Relaxed structures from a DFT study of the 180° domain wall on (10-10) in wurtzite Zn0.750Be0.250O

They can include metastable forms and reference structures, such as a clean host or a free molecule. Learned potentials proposed many of the starting structures, and made any amorphous part.

The alloy with the wall at one place (27 Be, 108 O and 81 Zn atoms), relaxed in r2SCAN+rVV10:
216
Lattice="9.9558 0 0 0 9.2639 0 -0.0234 1.4664 24.1123" pbc="T T T"
O 2.704 5.288 0.704
O 7.619 5.3 0.709
Zn 4.769 5.307 0.853
Zn 9.68 5.317 0.866
O 2.847 2.009 1.033
O 7.659 2.033 1.032
Zn 4.88 2.101 0.965
Zn 9.703 2.086 0.954
Zn 4.822 8.525 1.013
Be 9.742 8.497 0.972
O 2.858 8.62 1.098
O 8.012 8.689 1.165
O 0.215 7.052 1.609
O 0.594 0.515 1.717
Zn 2.19 6.899 1.688
Zn 7.309 6.941 1.71
Be 2.305 0.686 1.818
O 0.301 3.744 1.805
Zn 2.288 3.715 1.805
O 5.258 3.756 1.844
Zn 7.22 3.754 1.833
O 5.361 6.867 1.785
Be 7.269 0.733 1.937
O 5.572 0.646 2.123
Zn 9.779 0.713 3.538
O 3.014 0.874 3.507
O 7.825 0.857 3.499
O 2.854 6.811 3.511
Zn 9.726 6.912 3.523
Zn 4.798 6.933 3.647
O 7.764 6.892 3.606
Be 4.803 0.727 3.66
O 7.76 3.544 3.709
O 2.768 3.556 3.716
Zn 4.739 3.604 3.705
Zn 9.729 3.621 3.689
O 5.588 1.983 4.418
Be 7.277 2.133 4.402
Be 2.304 2.159 4.439
O 0.324 5.308 4.429
O 0.537 8.424 4.415
Zn 7.098 8.54 4.441
Zn 2.276 5.277 4.508
O 5.322 5.277 4.485
Zn 7.272 5.255 4.525
Zn 2.496 8.478 4.474
O 0.604 2.14 4.649
O 5.107 8.637 4.651
O 2.891 2.139 5.988
O 8.016 2.121 5.975
Zn 4.833 2.009 6.228
Be 9.777 2.16 6.158
O 7.895 8.418 6.203
Zn 9.815 8.416 6.206
Zn 9.863 5.287 6.333
Zn 4.732 5.354 6.328
O 7.917 5.324 6.364
O 2.78 5.445 6.401
O 3.027 8.184 6.421
Be 4.686 8.397 6.403
Zn 2.267 0.615 7.019
O 0.239 0.868 7.023
O 0.288 3.496 7.021
O 5.364 3.679 7.047
O 5.317 7.049 7.011
Zn 7.398 3.618 7.077
Zn 2.34 3.667 7.063
O 0.686 6.907 7.07
Zn 7.306 0.692 7.181
Be 2.338 6.818 7.16
Zn 7.29 6.919 7.204
O 5.249 0.449 7.309
O 2.193 0.638 8.945
O 2.527 6.657 8.886
Be 5.446 0.556 9.005
Zn 0.224 0.708 8.961
Zn 0.415 3.66 8.98
Zn 5.303 3.653 8.98
O 7.322 3.692 9.04
O 2.452 3.856 9.029
Zn 0.483 6.894 8.994
Zn 5.223 6.877 8.965
O 7.245 7.011 9.14
O 7.17 9.726 9.161
O 9.747 5.293 9.745
O 4.86 1.94 9.754
Be 2.943 5.267 9.751
Zn 2.895 8.355 9.836
O 9.472 8.374 9.79
O 4.819 8.568 9.781
Zn 2.882 2.148 9.918
O 4.622 5.249 9.855
Zn 7.823 5.351 9.92
Be 7.806 8.323 9.898
Zn 7.865 2.097 10.001
O 9.841 2.209 10.143
O 2.359 5.295 11.324
Zn 0.397 5.259 11.587
O 7.412 8.206 11.563
Zn 0.308 8.441 11.596
Zn 5.445 8.451 11.618
Be 0.448 2.169 11.701
Zn 5.249 2.206 11.695
Zn 5.421 5.278 11.666
O 2.266 8.539 11.705
O 2.163 2.042 11.769
O 7.173 2.182 11.807
O 7.372 5.474 11.845
O 9.783 0.861 12.434
O 9.874 3.57 12.449
Zn 2.859 3.765 12.482
Zn 2.857 6.828 12.456
O 9.579 6.829 12.491
O 4.78 6.88 12.513
Be 7.902 6.888 12.525
Be 2.796 9.908 12.507
O 4.466 9.904 12.527
Zn 7.871 9.816 12.593
Zn 7.899 3.764 12.664
O 4.816 3.793 12.783
O 2.321 9.889 14.091
O 7.375 7.053 14.169
Zn 0.456 3.772 14.33
O 2.34 6.568 14.329
Zn 5.402 6.726 14.338
Zn 0.372 6.785 14.303
Zn 0.372 9.912 14.294
Zn 5.312 9.888 14.302
Be 5.324 3.779 14.399
O 6.987 3.777 14.42
O 2.385 3.947 14.37
O 7.274 9.689 14.452
Zn 2.913 2.214 15.087
O 4.865 2.368 15.087
Zn 2.825 8.294 15.113
O 9.517 8.354 15.14
Zn 7.747 2.155 15.24
O 9.696 2.222 15.216
Be 2.943 5.248 15.183
Zn 7.693 5.414 15.222
Be 7.876 8.335 15.153
O 4.723 5.155 15.337
O 9.614 5.261 15.261
O 4.747 8.305 15.259
O 2.301 5.291 16.691
O 2.261 2.168 16.921
O 2.066 8.296 16.897
Zn 5.383 2.226 16.968
Be 5.348 5.296 17.024
Zn 0.11 8.243 17.016
Zn 5.515 8.214 17.035
O 7.468 8.283 16.953
O 7.327 1.985 17.147
Zn 0.31 2.183 17.067
Zn 0.373 5.325 17.064
O 7.047 5.484 17.071
Zn 2.871 3.791 17.788
O 4.84 3.931 17.756
Zn 2.884 6.784 17.809
Zn 2.817 9.814 17.817
O 4.741 9.849 17.759
Be 7.869 9.827 17.836
Zn 7.815 3.802 17.85
Be 7.748 6.82 17.895
O 9.484 9.875 17.873
O 4.816 6.593 17.978
O 9.776 3.76 18.083
O 9.432 6.741 18.113
O 7.03 6.808 19.405
O 7.347 9.805 19.419
O 1.941 6.761 19.529
Be 0.381 3.811 19.613
O 2.067 3.824 19.593
Zn 5.31 3.857 19.647
Be 0.28 6.718 19.603
Be 5.384 6.74 19.581
Zn 0.286 9.827 19.65
Zn 5.387 9.824 19.581
O 7.224 3.768 19.693
O 2.229 9.802 19.668
O 9.806 5.26 20.32
O 4.813 8.109 20.331
Zn 7.919 2.14 20.404
Zn 2.745 2.218 20.448
O 4.703 2.177 20.407
O 9.874 2.379 20.407
Zn 2.869 5.347 20.54
Zn 7.838 5.38 20.542
O 9.774 8.093 20.471
Zn 2.84 8.191 20.54
Zn 7.815 8.235 20.502
O 4.854 5.48 20.622
Zn 5.322 2.225 22.242
Zn 0.361 5.286 22.209
O 7.284 2.121 22.256
Zn 0.317 2.184 22.322
O 2.284 2.2 22.332
Be 5.341 5.388 22.289
Zn 5.33 8.235 22.25
O 2.286 5.445 22.42
O 7.027 5.521 22.374
O 7.29 8.205 22.425
Zn 0.378 8.282 22.368
O 2.354 8.125 22.459
O 4.586 6.625 23.028
O 4.92 3.947 23.079
O 9.41 6.747 23.059
Zn 2.879 3.799 23.224
Zn 7.606 3.821 23.186
O 9.616 3.775 23.155
Be 2.916 6.741 23.174
Be 7.77 6.794 23.156
O 4.815 9.87 23.171
Zn 2.779 9.856 23.261
Zn 7.811 9.87 23.318
O 9.856 9.88 23.408

The alloy with the wall at one place (27 Be, 108 O and 81 Zn atoms), relaxed in r2SCAN+rVV10:
216
Lattice="9.9558 0 0 0 9.2639 0 -0.0234 1.4664 24.1123" pbc="T T T"
O 2.689 5.281 0.702
O 7.609 5.291 0.715
Zn 4.755 5.299 0.855
Zn 9.668 5.311 0.877
O 2.834 2.002 1.033
O 7.644 2.024 1.036
Zn 4.869 2.094 0.965
Zn 9.689 2.075 0.961
Zn 4.806 8.517 1.018
Be 9.731 8.491 0.979
O 2.843 8.615 1.097
O 7.998 8.682 1.17
O 0.199 7.048 1.618
O 0.579 0.506 1.731
Zn 2.173 6.893 1.684
Zn 7.288 6.935 1.706
Be 2.29 0.68 1.823
O 0.281 3.733 1.813
Zn 2.266 3.706 1.801
O 5.244 3.749 1.846
Zn 7.206 3.744 1.838
O 5.339 6.857 1.793
Be 7.25 0.726 1.942
O 5.552 0.64 2.128
Zn 9.751 0.701 3.545
O 7.799 0.85 3.504
O 2.988 0.867 3.514
O 2.819 6.813 3.512
Zn 9.689 6.917 3.527
Zn 4.763 6.922 3.648
O 7.726 6.88 3.605
Be 4.775 0.719 3.662
O 2.733 3.546 3.716
O 7.733 3.532 3.719
Zn 4.702 3.594 3.696
Zn 9.701 3.606 3.695
O 5.56 1.977 4.419
Be 7.257 2.121 4.417
O 0.288 5.304 4.414
O 0.486 8.418 4.449
Zn 7.082 8.53 4.448
Be 2.268 2.154 4.456
Zn 7.229 5.244 4.522
Zn 2.241 5.272 4.5
O 5.276 5.262 4.496
Zn 2.443 8.478 4.481
O 0.568 2.126 4.663
O 5.079 8.627 4.651
O 7.985 2.096 5.995
O 2.838 2.152 6.005
Zn 4.771 2.043 6.203
Be 9.749 2.147 6.17
O 7.871 8.411 6.209
Zn 4.67 5.332 6.33
Zn 9.789 5.312 6.295
Be 4.627 8.396 6.348
Zn 9.798 8.433 6.255
O 7.844 5.32 6.365
O 2.717 5.435 6.393
O 2.964 8.184 6.411
O 0.219 3.513 6.998
O 5.251 7.055 7.002
Zn 2.279 0.624 7.119
O 0.314 0.883 7.087
Zn 7.311 3.607 7.092
Zn 2.191 3.67 7.074
O 5.337 3.672 7.1
O 0.617 6.883 7.139
Zn 7.17 0.667 7.171
Be 2.268 6.806 7.184
Zn 7.167 6.918 7.196
O 5.185 0.459 7.274
O 2.722 6.65 8.814
Be 4.76 0.597 8.916
O 3.09 0.652 8.913
Zn 9.635 0.721 8.928
Zn 4.648 3.664 8.921
Zn 9.767 3.694 8.916
Zn 4.681 6.908 8.881
Zn 9.705 6.861 8.894
O 7.803 3.713 8.996
O 2.679 3.85 8.981
O 7.741 7.045 9.057
O 7.71 9.726 9.069
Be 2.195 5.293 9.684
O 5.32 5.281 9.746
O 5.429 8.53 9.712
O 5.227 1.991 9.753
O 0.527 5.297 9.756
Zn 2.325 8.331 9.784
O 0.411 8.428 9.774
Be 7.134 8.377 9.834
Zn 2.235 2.135 9.876
Zn 7.244 5.355 9.896
Zn 7.178 2.123 9.951
O 0.277 2.195 10.051
O 2.772 5.32 11.25
O 7.648 8.196 11.472
Be 9.737 2.207 11.628
Zn 4.722 5.284 11.596
Zn 9.691 5.279 11.569
Zn 9.628 8.419 11.564
Zn 4.758 8.48 11.57
O 2.771 2.027 11.749
Zn 4.7 2.217 11.691
O 8.052 2.21 11.72
O 2.786 8.605 11.69
O 7.731 5.493 11.812
O 0.404 0.823 12.308
O 0.258 3.586 12.374
Zn 2.269 3.795 12.362
Zn 2.341 6.849 12.383
O 5.468 6.868 12.406
Be 2.134 9.957 12.424
O 0.37 6.864 12.46
Be 7.142 6.917 12.453
Zn 7.413 9.819 12.538
O 5.461 9.967 12.531
Zn 7.256 3.767 12.597
O 5.2 3.797 12.745
O 2.319 9.902 14.061
O 7.368 7.08 14.176
Zn 0.412 3.784 14.317
O 2.409 3.973 14.311
O 2.514 6.586 14.323
Zn 5.328 6.726 14.346
Zn 0.293 9.887 14.26
Zn 0.461 6.768 14.382
Be 5.374 3.788 14.46
O 7.037 3.775 14.542
O 7.431 9.713 14.499
Zn 5.415 9.92 14.451
Zn 2.903 2.236 15.018
O 4.859 2.391 15.109
Zn 2.843 8.347 15.088
Be 7.931 8.325 15.139
O 9.769 2.214 15.215
Be 2.994 5.241 15.154
Zn 7.721 5.468 15.215
O 9.568 8.318 15.16
Zn 7.832 2.171 15.294
O 4.757 5.141 15.341
O 9.641 5.267 15.279
O 4.773 8.321 15.27
O 2.328 5.284 16.669
O 2.311 2.171 16.894
O 2.101 8.297 16.886
Zn 5.403 2.236 16.987
Be 5.39 5.3 17.047
Zn 0.147 8.245 17.043
O 7.5 8.282 16.982
Zn 0.369 2.176 17.077
Zn 0.408 5.317 17.084
O 7.079 5.492 17.082
Zn 5.551 8.208 17.051
O 7.345 1.984 17.179
Zn 2.902 3.791 17.776
O 4.87 3.94 17.771
Zn 2.909 6.779 17.791
Zn 2.849 9.819 17.803
O 4.773 9.846 17.763
Be 7.894 9.821 17.85
Zn 7.838 3.808 17.857
Be 7.774 6.823 17.907
O 9.511 9.881 17.877
O 4.84 6.593 17.983
O 9.8 3.749 18.084
O 9.461 6.736 18.123
O 7.05 6.804 19.419
O 7.373 9.799 19.435
O 1.962 6.758 19.518
Be 0.403 3.805 19.616
O 2.089 3.819 19.583
Be 0.303 6.713 19.608
Be 5.402 6.738 19.59
Zn 5.412 9.82 19.587
O 7.246 3.769 19.701
Zn 5.332 3.854 19.663
Zn 0.305 9.825 19.659
O 2.249 9.8 19.653
O 9.827 5.254 20.325
O 4.827 8.107 20.336
Zn 7.938 2.14 20.41
Zn 2.761 2.213 20.444
O 4.718 2.171 20.409
O 9.893 2.377 20.413
Zn 2.88 5.344 20.536
O 9.795 8.088 20.479
Zn 2.853 8.19 20.533
Zn 7.834 8.229 20.515
Zn 7.858 5.378 20.552
O 4.866 5.479 20.628
Zn 5.327 2.218 22.247
Zn 0.365 5.28 22.218
O 7.289 2.117 22.259
Zn 0.324 2.179 22.33
O 2.291 2.193 22.327
Be 5.344 5.384 22.292
Zn 5.334 8.23 22.255
O 2.29 5.439 22.416
O 7.031 5.516 22.38
O 7.294 8.199 22.434
Zn 0.383 8.276 22.379
O 2.36 8.12 22.455
O 4.586 6.62 23.032
O 4.92 3.942 23.082
O 9.411 6.741 23.068
Zn 2.878 3.793 23.222
Zn 7.606 3.816 23.189
O 9.616 3.768 23.163
Be 2.916 6.736 23.17
Be 7.769 6.787 23.163
O 4.817 9.865 23.178
Zn 2.781 9.85 23.259
Zn 7.81 9.867 23.322
O 9.855 9.877 23.417

The alloy with the wall at one place (27 Be, 108 O and 81 Zn atoms), relaxed in r2SCAN+rVV10:
216
Lattice="9.9558 0 0 0 9.2639 0 -0.0234 1.4664 24.1123" pbc="T T T"
O 2.706 5.28 0.714
O 7.626 5.291 0.709
Zn 9.706 2.075 0.95
Zn 4.769 5.298 0.863
Zn 9.686 5.311 0.868
O 2.85 2.002 1.044
O 7.659 2.022 1.032
Zn 4.885 2.094 0.971
Zn 4.819 8.515 1.023
Be 9.746 8.492 0.972
O 2.857 8.616 1.104
O 8.012 8.681 1.166
O 0.212 7.048 1.612
O 0.592 0.507 1.727
Zn 2.186 6.894 1.689
Zn 7.302 6.933 1.701
Be 2.303 0.679 1.828
O 0.292 3.732 1.808
Zn 2.277 3.705 1.809
Zn 7.223 3.744 1.832
O 5.354 6.857 1.799
Be 7.263 0.725 1.939
O 5.261 3.748 1.853
O 5.564 0.639 2.132
Zn 9.76 0.7 3.539
O 7.808 0.848 3.502
O 2.997 0.866 3.52
O 2.827 6.811 3.519
Zn 9.698 6.913 3.52
O 7.736 6.878 3.601
Be 4.781 0.717 3.666
O 2.743 3.545 3.723
O 7.741 3.529 3.716
Zn 4.712 3.592 3.699
Zn 9.709 3.605 3.689
Zn 4.77 6.92 3.651
O 5.566 1.975 4.425
Be 7.263 2.119 4.415
O 0.294 5.302 4.413
O 0.493 8.415 4.442
Zn 7.087 8.527 4.44
Be 2.274 2.152 4.46
Zn 7.237 5.242 4.516
Zn 2.246 5.27 4.506
O 5.284 5.261 4.501
Zn 2.449 8.477 4.487
O 0.574 2.124 4.658
O 5.084 8.625 4.656
O 7.987 2.092 5.992
O 2.839 2.151 6.012
Zn 4.771 2.044 6.207
Be 9.754 2.143 6.162
O 7.871 8.409 6.204
Zn 9.798 8.427 6.244
Zn 4.668 5.33 6.331
Zn 9.792 5.306 6.295
O 7.846 5.316 6.362
O 2.716 5.432 6.401
O 2.963 8.18 6.419
Be 4.625 8.393 6.353
O 0.22 3.505 6.994
O 5.249 7.052 7.008
Zn 2.281 0.622 7.128
O 0.316 0.877 7.073
Zn 7.309 3.603 7.083
Zn 2.192 3.668 7.086
O 5.335 3.673 7.108
O 0.614 6.881 7.136
Zn 7.162 0.662 7.162
Be 2.263 6.801 7.192
Zn 7.165 6.915 7.186
O 5.179 0.457 7.279
O 2.71 6.644 8.826
Be 4.751 0.594 8.923
O 3.084 0.652 8.925
Zn 9.621 0.711 8.9
Zn 4.64 3.667 8.926
Zn 9.761 3.668 8.909
Zn 4.665 6.904 8.881
Zn 9.695 6.858 8.89
O 7.797 3.706 8.989
O 2.675 3.847 8.995
O 7.729 7.039 9.049
O 7.697 9.716 9.059
O 0.515 5.282 9.726
Be 2.182 5.283 9.707
O 5.414 8.524 9.719
O 5.228 1.993 9.755
O 5.292 5.283 9.774
Zn 2.313 8.327 9.795
O 0.398 8.43 9.762
Be 7.12 8.368 9.831
Zn 2.228 2.137 9.896
Zn 7.185 2.115 9.947
Zn 7.219 5.349 9.875
O 0.266 2.163 10.047
O 2.724 5.317 11.295
Zn 9.655 5.25 11.51
O 7.617 8.193 11.464
Zn 9.607 8.47 11.541
Be 9.75 2.186 11.622
Zn 4.67 5.317 11.618
Zn 4.734 8.448 11.572
Zn 4.68 2.244 11.67
O 8.046 2.191 11.72
O 2.762 8.582 11.696
O 2.757 2.046 11.764
O 7.693 5.478 11.787
O 0.282 3.58 12.332
O 0.441 0.822 12.376
O 0.284 6.858 12.399
Zn 2.21 6.852 12.432
Be 7.106 6.895 12.447
Zn 2.235 3.794 12.477
O 5.458 6.869 12.488
Zn 7.299 9.816 12.515
Be 2.168 9.955 12.461
O 5.397 9.972 12.535
Zn 7.15 3.755 12.569
O 5.18 3.817 12.782
O 2.716 9.891 14.033
O 7.582 7.036 14.131
Zn 9.726 3.731 14.201
Zn 9.529 6.773 14.193
Zn 9.685 9.904 14.211
O 2.934 3.98 14.332
O 2.805 6.62 14.284
Zn 4.757 6.737 14.341
Zn 4.68 9.927 14.329
Be 4.626 3.844 14.441
O 7.804 3.769 14.407
O 7.721 9.698 14.424
Zn 2.331 2.259 15.046
O 0.511 5.296 15.026
Zn 2.203 8.306 15.034
O 5.121 2.414 15.088
Be 2.223 5.298 15.077
O 0.243 8.304 15.104
Be 7.149 8.349 15.107
Zn 7.178 2.125 15.177
O 0.33 2.186 15.155
Zn 7.157 5.415 15.152
O 5.49 8.357 15.164
O 5.196 5.127 15.377
O 2.348 5.31 16.703
O 2.366 2.193 16.992
Zn 5.302 2.236 17.033
Zn 0.378 5.335 17.004
Zn 0.161 8.253 17.025
O 2.199 8.3 16.965
O 7.505 8.285 16.971
O 7.328 1.968 17.12
Zn 0.352 2.181 17.08
Be 5.465 5.284 17.076
O 7.184 5.48 17.116
Zn 5.52 8.197 17.116
Zn 7.856 3.749 17.834
Zn 2.923 3.842 17.793
O 4.898 3.955 17.803
Zn 2.952 6.764 17.819
O 4.78 9.829 17.792
Be 7.892 9.809 17.799
Be 7.817 6.825 17.896
Zn 2.855 9.831 17.867
O 9.516 9.882 17.859
O 9.82 3.777 18.05
O 4.889 6.572 17.999
O 9.498 6.742 18.098
O 7.083 6.809 19.421
O 7.392 9.804 19.415
O 1.992 6.758 19.541
Be 0.423 3.823 19.598
O 2.104 3.835 19.6
Be 0.335 6.714 19.598
Be 5.439 6.734 19.607
Zn 0.314 9.826 19.643
Zn 5.441 9.823 19.613
O 7.273 3.76 19.689
Zn 5.362 3.852 19.691
O 2.253 9.805 19.713
O 9.845 5.261 20.312
O 4.853 8.104 20.343
Zn 7.957 2.134 20.406
O 4.731 2.171 20.42
O 9.909 2.387 20.392
Zn 2.771 2.232 20.454
Zn 7.879 5.373 20.539
O 9.813 8.089 20.466
Zn 7.855 8.239 20.508
Zn 2.906 5.348 20.556
O 4.893 5.481 20.643
Zn 2.876 8.188 20.552
Zn 0.382 5.282 22.206
O 7.303 2.115 22.253
Zn 0.339 2.182 22.312
O 2.304 2.201 22.34
Zn 5.341 2.218 22.259
Be 5.366 5.386 22.3
Zn 5.354 8.228 22.265
O 2.304 5.442 22.431
O 7.051 5.515 22.375
O 7.313 8.2 22.429
Zn 0.4 8.278 22.367
O 2.375 8.12 22.472
O 4.604 6.62 23.041
O 4.939 3.943 23.09
O 9.429 6.743 23.06
Zn 2.893 3.797 23.235
Zn 7.622 3.815 23.183
O 9.632 3.769 23.153
Be 2.93 6.737 23.183
Be 7.789 6.787 23.156
O 4.831 9.864 23.184
Zn 2.791 9.854 23.264
Zn 7.828 9.867 23.317
O 9.871 9.88 23.408
